Relaxed structures: I4/mmm SnF4(001) on I-42d AgGaS2(101)

4 cells of SnF4(001) on 2 of AgGaS2(101), with [110] along [010]; the film is strained by +2.6% and −0.2% in the plane and −0.1% along its normal. The learned potential PET-MAD placed the film on the substrate, for up to three pairs of terminations. DFT then relaxed up to 6 Å on each side of the interface, with the rest of the substrate held and the rest of the film rigid, and the same atoms of each slab alone.

The interface (20 Ag, 80 F, 20 Ga, 40 S and 20 Sn atoms), relaxed in r2SCAN+rVV10:
180
Lattice="5.7346 0 0 0 11.8003 0 0 0 60.48" pbc="T T F"
S 4.384 3.413 7.797
S 1.516 9.313 7.797
S 1.589 1.16 8.593
S 4.456 7.06 8.593
Ga 5.394 5.062 8.808
Ga 2.527 10.963 8.808
Ga 2.873 2.864 9.363
Ga 0.005 8.764 9.363
S 1.555 4.713 9.923
S 4.422 10.613 9.923
Ag 0.126 0.816 10.632
Ag 2.994 6.716 10.632
S 4.058 2.475 11.302
S 1.191 8.375 11.302
Ag 5.728 4.291 11.896
Ag 2.861 10.191 11.896
S 1.434 0.329 12.75
S 4.301 6.229 12.75
Ga 2.867 2.046 13.187
Ga 0 7.947 13.187
S 1.651 3.87 13.813
S 4.518 9.77 13.813
Ga 2.867 5.693 14.44
Ga 0 11.593 14.44
S 4.301 1.511 14.876
S 1.434 7.411 14.876
Ag 0 3.44 15.693
Ag 2.867 9.34 15.693
S 4.084 5.263 16.319
S 1.216 11.163 16.319
Ag 2.867 1.186 16.946
Ag 0 7.087 16.946
S 1.434 3.115 17.762
S 4.301 9.015 17.762
Ga 2.867 4.833 18.199
Ga 0 10.733 18.199
S 4.518 0.756 18.825
S 1.651 6.657 18.825
Ga 0 2.58 19.452
Ga 2.867 8.48 19.452
S 4.301 4.298 19.888
S 1.434 10.198 19.888
Ag 2.867 0.326 20.705
Ag 0 6.227 20.705
S 1.216 2.15 21.331
S 4.084 8.05 21.331
Ag 2.867 3.973 21.958
Ag 0 9.873 21.958
S 4.301 0.002 22.774
S 1.434 5.902 22.774
Ga 0 1.72 23.211
Ga 2.867 7.62 23.211
S 4.518 3.543 23.837
S 1.651 9.443 23.837
Ga 0 5.367 24.464
Ga 2.867 11.267 24.464
S 1.434 1.184 24.9
S 4.301 7.085 24.9
Ag 2.867 3.113 25.717
Ag 0 9.014 25.717
S 1.216 4.937 26.343
S 4.084 10.837 26.343
Ag 5.711 0.875 26.957
Ag 2.922 6.718 27.009
S 4.298 2.799 27.793
S 1.442 8.652 27.78
Ga 0.022 4.489 28.241
Ga 2.871 10.361 28.213
S 1.679 0.422 28.781
S 4.553 6.316 28.904
Ga 2.946 2.188 29.552
Ga 0.102 8.125 29.571
S 1.539 4.008 29.907
S 4.404 9.923 29.855
Ag 5.558 0.327 30.374
Ag 2.627 6.27 30.469
Ag 5.594 3.008 31.258
Ag 2.809 9.002 31.361
S 3.741 1.54 31.524
S 0.892 7.646 31.589
F 1.678 0.11 33.51
F 4.475 9.099 33.505
F 4.76 3.421 33.649
F 1.862 5.805 33.628
F 0.318 1.658 35.343
F 3.206 1.671 35.285
F 0.333 7.549 35.27
F 3.187 7.549 35.34
Sn 1.76 0.183 35.389
Sn 4.624 9.026 35.39
F 0.331 10.478 35.356
F 3.202 10.523 35.383
Sn 4.638 3.143 35.515
Sn 1.769 6.068 35.487
F 0.337 4.62 35.591
F 3.203 4.592 35.579
F 1.761 0.212 37.273
F 4.64 8.988 37.274
F 4.628 0.165 37.368
F 4.632 3.03 37.397
F 1.76 3.112 37.371
F 4.628 6.091 37.372
F 1.763 6.186 37.368
F 1.768 9.044 37.369
Sn 4.634 0.177 39.263
F 0.333 1.651 39.263
F 3.199 1.651 39.263
Sn 1.767 3.127 39.263
F 0.332 4.601 39.263
F 3.2 4.602 39.263
Sn 4.634 6.077 39.263
F 0.333 7.552 39.263
F 3.199 7.551 39.263
Sn 1.767 9.027 39.263
F 0.332 10.501 39.263
F 3.2 10.502 39.263
F 1.765 0.176 41.164
F 4.634 0.175 41.159
F 1.766 3.125 41.159
F 4.633 3.126 41.164
F 1.765 6.076 41.164
F 4.634 6.075 41.159
F 1.766 9.025 41.159
F 4.633 9.026 41.164
Sn 1.767 0.177 43.061
F 0.332 1.651 43.06
F 3.2 1.651 43.06
Sn 4.634 3.127 43.061
F 0.333 4.602 43.06
F 3.199 4.601 43.06
Sn 1.767 6.077 43.061
F 0.332 7.551 43.06
F 3.2 7.552 43.06
Sn 4.634 9.027 43.061
F 0.333 10.502 43.06
F 3.199 10.501 43.06
F 1.766 0.175 44.957
F 4.633 0.176 44.962
F 1.765 3.126 44.962
F 4.634 3.125 44.957
F 1.766 6.075 44.957
F 4.633 6.076 44.962
F 1.765 9.026 44.962
F 4.634 9.025 44.957
Sn 4.634 0.177 46.859
F 0.333 1.651 46.858
F 3.199 1.651 46.858
Sn 1.767 3.127 46.859
F 0.332 4.601 46.858
F 3.2 4.602 46.858
Sn 4.634 6.077 46.859
F 0.333 7.552 46.858
F 3.199 7.551 46.858
Sn 1.767 9.027 46.859
F 0.332 10.501 46.858
F 3.2 10.502 46.858
F 4.63 0.176 48.747
F 1.763 3.126 48.747
F 4.63 6.076 48.747
F 1.763 9.027 48.747
F 1.76 0.172 48.886
F 4.627 3.122 48.886
F 1.76 6.072 48.886
F 4.627 9.022 48.886
Sn 1.765 0.17 50.773
F 0.333 1.648 50.784
F 3.198 1.647 50.785
Sn 4.632 3.12 50.773
F 0.33 4.597 50.785
F 3.2 4.598 50.784
Sn 1.765 6.07 50.773
F 0.333 7.549 50.784
F 3.198 7.547 50.785
Sn 4.632 9.02 50.773
F 0.33 10.497 50.785
F 3.2 10.499 50.784
F 1.758 0.171 52.647
F 4.625 3.121 52.647
F 1.758 6.071 52.647
F 4.625 9.021 52.647

The strained slab of I4/mmm SnF4(001) alone (80 F and 20 Sn atoms), relaxed in r2SCAN+rVV10:
100
Lattice="5.7346 0 0 0 11.8003 0 0 0 33.6" pbc="T T F"
F 1.769 0.17 7.259
F 4.636 3.122 7.259
F 1.768 6.071 7.259
F 4.636 9.022 7.259
Sn 1.769 0.171 9.129
F 0.336 1.646 9.113
F 3.203 1.646 9.112
Sn 4.636 3.121 9.129
F 0.335 4.596 9.109
F 3.203 4.597 9.11
Sn 1.769 6.071 9.129
F 0.335 7.546 9.112
F 3.203 7.546 9.112
Sn 4.636 9.021 9.129
F 0.336 10.496 9.111
F 3.203 10.497 9.111
F 1.769 0.173 11.015
F 4.635 3.121 11.015
F 1.768 6.075 11.015
F 4.635 9.022 11.015
F 4.637 0.175 11.118
F 1.771 3.123 11.118
F 4.637 6.075 11.118
F 1.772 9.023 11.118
Sn 4.638 0.174 13.004
F 0.336 1.649 13.004
F 3.203 1.648 13.004
Sn 1.771 3.124 13.004
F 0.336 4.598 13.004
F 3.204 4.599 13.004
Sn 4.638 6.074 13.004
F 0.336 7.549 13.004
F 3.203 7.548 13.004
Sn 1.771 9.024 13.004
F 0.336 10.498 13.004
F 3.204 10.499 13.004
F 1.769 0.173 14.905
F 4.637 0.173 14.901
F 1.77 3.123 14.901
F 4.636 3.123 14.905
F 1.769 6.073 14.905
F 4.637 6.073 14.901
F 1.77 9.023 14.901
F 4.636 9.024 14.905
Sn 1.771 0.174 16.802
F 0.336 1.648 16.802
F 3.204 1.649 16.802
Sn 4.638 3.124 16.802
F 0.336 4.599 16.802
F 3.203 4.598 16.802
Sn 1.771 6.074 16.802
F 0.336 7.548 16.802
F 3.204 7.549 16.802
Sn 4.638 9.024 16.802
F 0.336 10.499 16.802
F 3.203 10.498 16.802
F 1.77 0.173 18.698
F 4.636 0.173 18.703
F 1.769 3.123 18.703
F 4.637 3.123 18.698
F 1.77 6.073 18.698
F 4.636 6.073 18.703
F 1.769 9.024 18.703
F 4.637 9.023 18.698
Sn 4.638 0.174 20.6
F 0.336 1.649 20.599
F 3.203 1.648 20.599
Sn 1.771 3.124 20.6
F 0.336 4.598 20.599
F 3.204 4.599 20.599
Sn 4.638 6.074 20.6
F 0.336 7.549 20.599
F 3.203 7.548 20.599
Sn 1.771 9.024 20.6
F 0.336 10.498 20.599
F 3.204 10.499 20.599
F 4.634 0.174 22.488
F 1.766 3.124 22.488
F 4.634 6.074 22.488
F 1.766 9.024 22.488
F 1.764 0.169 22.627
F 4.631 3.119 22.627
F 1.764 6.069 22.627
F 4.631 9.019 22.627
Sn 1.769 0.167 24.514
F 0.337 1.646 24.526
F 3.201 1.644 24.526
Sn 4.636 3.117 24.514
F 0.334 4.594 24.526
F 3.204 4.596 24.526
Sn 1.769 6.067 24.514
F 0.337 7.546 24.526
F 3.201 7.544 24.526
Sn 4.636 9.018 24.514
F 0.334 10.494 24.526
F 3.204 10.496 24.526
F 1.761 0.168 26.389
F 4.629 3.118 26.389
F 1.761 6.068 26.389
F 4.629 9.018 26.389

The interface (20 Ag, 80 F, 20 Ga, 40 S and 20 Sn atoms), relaxed in r2SCAN+rVV10:
180
Lattice="5.7346 0 0 0 11.8003 0 0 0 60.48" pbc="T T F"
S 0.87 5.686 7.757
S 3.737 11.586 7.757
Ag 2.686 4.28 8.217
Ag 5.554 10.181 8.217
Ag 5.454 1.109 9.002
Ag 2.586 7.009 9.002
S 4.417 3.369 9.531
S 1.55 9.27 9.531
Ga 0.081 5.209 9.795
Ga 2.948 11.109 9.795
S 1.679 1.091 10.522
S 4.546 6.991 10.522
Ga 2.863 2.936 11.175
Ga 5.731 8.836 11.175
S 1.426 4.65 11.592
S 4.293 10.55 11.592
Ag 0.019 0.664 12.396
Ag 2.886 6.564 12.396
S 4.084 2.476 13.039
S 1.216 8.376 13.039
Ag 0 4.3 13.665
Ag 2.867 10.2 13.665
S 1.434 0.329 14.482
S 4.301 6.229 14.482
Ga 2.867 2.046 14.918
Ga 0 7.947 14.918
S 1.651 3.87 15.545
S 4.518 9.77 15.545
Ga 2.867 5.693 16.171
Ga 0 11.593 16.171
S 4.301 1.511 16.608
S 1.434 7.411 16.608
Ag 0 3.44 17.424
Ag 2.867 9.34 17.424
S 4.084 5.263 18.051
S 1.216 11.163 18.051
Ag 2.867 1.186 18.677
Ag 0 7.087 18.677
S 1.434 3.115 19.494
S 4.301 9.015 19.494
Ga 2.867 4.833 19.93
Ga 0 10.733 19.93
S 4.518 0.756 20.557
S 1.651 6.657 20.557
Ga 0 2.58 21.183
Ga 2.867 8.48 21.183
S 4.301 4.298 21.62
S 1.434 10.198 21.62
Ag 2.867 0.326 22.436
Ag 0 6.227 22.436
S 1.216 2.15 23.063
S 4.084 8.05 23.063
Ag 2.867 3.973 23.689
Ag 0 9.873 23.689
S 4.301 0.002 24.506
S 1.434 5.902 24.506
Ga 0 1.72 24.942
Ga 2.867 7.62 24.942
S 4.518 3.543 25.569
S 1.651 9.443 25.569
Ga 0 5.367 26.195
Ga 2.867 11.267 26.195
S 1.454 1.202 26.629
S 4.33 7.108 26.622
Ag 2.919 3.132 27.532
Ag 0.051 9.042 27.537
S 1.181 4.912 28.076
S 4.068 10.839 28.059
Ag 3.019 6.529 28.714
Ag 0.156 0.683 28.753
S 4.437 2.679 29.507
S 1.607 8.559 29.474
Ga 0.017 4.536 30.031
Ga 2.894 10.436 30
Ga 5.435 8.234 30.574
Ga 2.578 2.326 30.68
S 1.613 0.332 30.784
S 4.46 6.252 30.765
S 4.489 9.967 31.492
S 1.526 4.005 31.589
F 3.232 2.393 33.552
F 0.193 5.702 33.621
F 0.32 11.448 33.628
F 3.029 8.292 33.65
F 1.699 4.006 35.308
Sn 3.135 2.53 35.433
F 4.566 4.006 35.354
F 4.56 9.902 35.398
F 1.695 1.08 35.462
F 4.562 1.051 35.484
Sn 0.259 5.488 35.482
F 4.559 6.968 35.548
Sn 3.122 8.426 35.517
F 1.698 9.911 35.45
Sn 0.264 11.384 35.496
F 1.696 6.94 35.563
F 3.122 2.599 37.317
F 0.262 2.525 37.413
F 0.264 5.385 37.363
F 3.132 5.481 37.414
F 0.265 8.435 37.415
F 3.136 8.487 37.401
F 0.26 11.363 37.379
F 3.129 11.394 37.413
F 1.697 1.058 39.303
F 4.564 1.059 39.303
Sn 0.264 2.534 39.304
F 1.697 4.009 39.303
F 4.564 4.008 39.303
Sn 3.132 5.484 39.304
F 1.697 6.958 39.303
F 4.564 6.959 39.303
Sn 0.264 8.434 39.304
F 1.697 9.909 39.303
F 4.564 9.908 39.303
Sn 3.132 11.385 39.304
F 0.264 2.533 41.2
F 3.13 2.534 41.205
F 0.263 5.484 41.205
F 3.131 5.483 41.2
F 0.264 8.433 41.2
F 3.13 8.434 41.205
F 0.263 11.384 41.205
F 3.131 11.383 41.2
F 1.697 1.059 43.101
F 4.564 1.058 43.101
Sn 3.132 2.534 43.101
F 1.697 4.008 43.101
F 4.564 4.009 43.101
Sn 0.264 5.484 43.101
F 1.697 6.959 43.101
F 4.564 6.958 43.101
Sn 3.132 8.434 43.101
F 1.697 9.908 43.101
F 4.564 9.909 43.101
Sn 0.264 11.385 43.101
F 0.263 2.534 45.002
F 3.131 2.533 44.998
F 0.264 5.483 44.998
F 3.13 5.484 45.002
F 0.263 8.434 45.002
F 3.131 8.433 44.998
F 0.264 11.383 44.998
F 3.13 11.384 45.002
F 1.697 1.058 46.899
F 4.564 1.059 46.899
Sn 0.264 2.534 46.899
F 1.697 4.009 46.899
F 4.564 4.008 46.899
Sn 3.132 5.484 46.899
F 1.697 6.958 46.899
F 4.564 6.959 46.899
Sn 0.264 8.434 46.899
F 1.697 9.909 46.899
F 4.564 9.908 46.899
Sn 3.132 11.385 46.899
F 0.26 2.534 48.787
F 3.127 5.484 48.787
F 0.26 8.434 48.787
F 3.127 11.384 48.787
F 3.124 2.529 48.927
F 0.257 5.479 48.927
F 3.124 8.429 48.927
F 0.257 11.38 48.927
F 1.695 1.054 50.826
F 4.565 1.056 50.825
Sn 3.13 2.527 50.814
F 1.697 4.006 50.825
F 4.562 4.004 50.826
Sn 0.262 5.478 50.814
F 1.695 6.954 50.826
F 4.565 6.956 50.825
Sn 3.13 8.428 50.814
F 1.697 9.906 50.825
F 4.562 9.904 50.826
Sn 0.262 11.378 50.814
F 3.122 2.529 52.688
F 0.255 5.479 52.688
F 3.122 8.429 52.688
F 0.255 11.379 52.688
